Relaxed surfaces of TiVGe (P4/nmm)

Miller indices refer to the conventional cell with roughly a = 3.6 Å, c = 7.0 Å. A slab's termination, or an adsorbate's site, needn't be the most stable one. Unless it was free, the lattice is the bulk crystal's, which may come from another functional.

A (001) slab (4 Ge, 4 Ti and 4 V atoms), relaxed in RPBE:
12
Lattice="3.6194 0 0 0 3.6194 0 0 0 26.9613" pbc="T T F"
Ti 2.715 2.715 7.672
Ge 0.905 0.905 7.925
V 2.715 0.905 9.889
V 0.905 2.715 9.889
Ge 2.715 2.715 11.782
Ti 0.905 0.905 12.519
Ti 2.715 2.715 14.442
Ge 0.905 0.905 15.179
V 2.715 0.905 17.072
V 0.905 2.715 17.072
Ge 2.715 2.715 19.036
Ti 0.905 0.905 19.289

A (001) slab with C added as an adsorbate (1 C, 8 Ge, 8 Ti and 8 V atoms), relaxed in RPBE with the first 16 atoms held:
25
Lattice="3.6194 3.6194 0 -3.6194 3.6194 0 0 0 26.9613" pbc="T T F"
Ti -0.905 2.715 6.422
Ti 2.715 2.715 6.422
Ge 0.905 0.905 6.675
Ge 0.905 4.524 6.675
V -0.905 0.905 8.639
V -2.715 2.715 8.639
V 0.905 2.715 8.639
V -0.905 4.524 8.639
Ge -0.905 2.715 10.532
Ge 2.715 2.715 10.532
Ti 0.905 0.905 11.269
Ti 0.905 4.524 11.269
Ti -0.905 2.715 13.192
Ti 2.715 2.715 13.192
Ge 0.905 0.905 13.929
Ge 0.905 4.524 13.929
V 0.907 2.706 15.804
V 2.715 4.511 15.816
V -0.905 4.574 15.772
V 0.902 6.325 15.804
Ge -0.905 2.909 17.595
Ge -0.905 6.25 17.73
Ti 0.643 1.006 18.372
Ti 1.166 4.626 18.372
C -0.905 1.854 19.301

A (001) slab with C added as an adsorbate (1 C, 8 Ge, 8 Ti and 8 V atoms), relaxed in RPBE with the first 16 atoms held:
25
Lattice="3.6194 3.6194 0 -3.6194 3.6194 0 0 0 26.9613" pbc="T T F"
Ti -0.905 2.715 6.422
Ti 2.715 2.715 6.422
Ge 0.905 0.905 6.675
Ge 0.905 4.524 6.675
V -0.905 0.905 8.639
V -2.715 2.715 8.639
V 0.905 2.715 8.639
V -0.905 4.524 8.639
Ge -0.905 2.715 10.532
Ge 2.715 2.715 10.532
Ti 0.905 0.905 11.269
Ti 0.905 4.524 11.269
Ti -0.905 2.715 13.192
Ti 2.715 2.715 13.192
Ge 0.905 0.905 13.929
Ge 0.905 4.524 13.929
V -0.905 0.905 15.763
V -2.715 2.714 15.836
V 0.905 2.715 15.836
V -0.905 4.524 15.785
Ge -0.905 2.67 17.741
Ge 2.714 2.759 17.741
Ti -2.621 4.524 18.239
Ti 0.811 4.524 18.24
C -0.905 0.905 18.9

A (001) slab (8 Ge, 8 Ti and 8 V atoms), relaxed in RPBE with the first 16 atoms held:
24
Lattice="3.6194 3.6194 0 -3.6194 3.6194 0 0 0 26.9613" pbc="T T F"
Ti -0.905 2.715 6.422
Ti 2.715 2.715 6.422
Ge 0.905 0.905 6.675
Ge 0.905 4.524 6.675
V -0.905 0.905 8.639
V -2.715 2.715 8.639
V 0.905 2.715 8.639
V -0.905 4.524 8.639
Ge -0.905 2.715 10.532
Ge 2.715 2.715 10.532
Ti 0.905 0.905 11.269
Ti 0.905 4.524 11.269
Ti -0.905 2.715 13.192
Ti 2.715 2.715 13.192
Ge 0.905 0.905 13.929
Ge 0.905 4.524 13.929
V -0.905 0.905 15.825
V -2.715 2.715 15.825
V 0.905 2.715 15.825
V -0.905 4.524 15.824
Ge -0.905 2.716 17.792
Ge -0.905 6.333 17.792
Ti 0.904 0.905 18.042
Ti 0.906 4.524 18.042
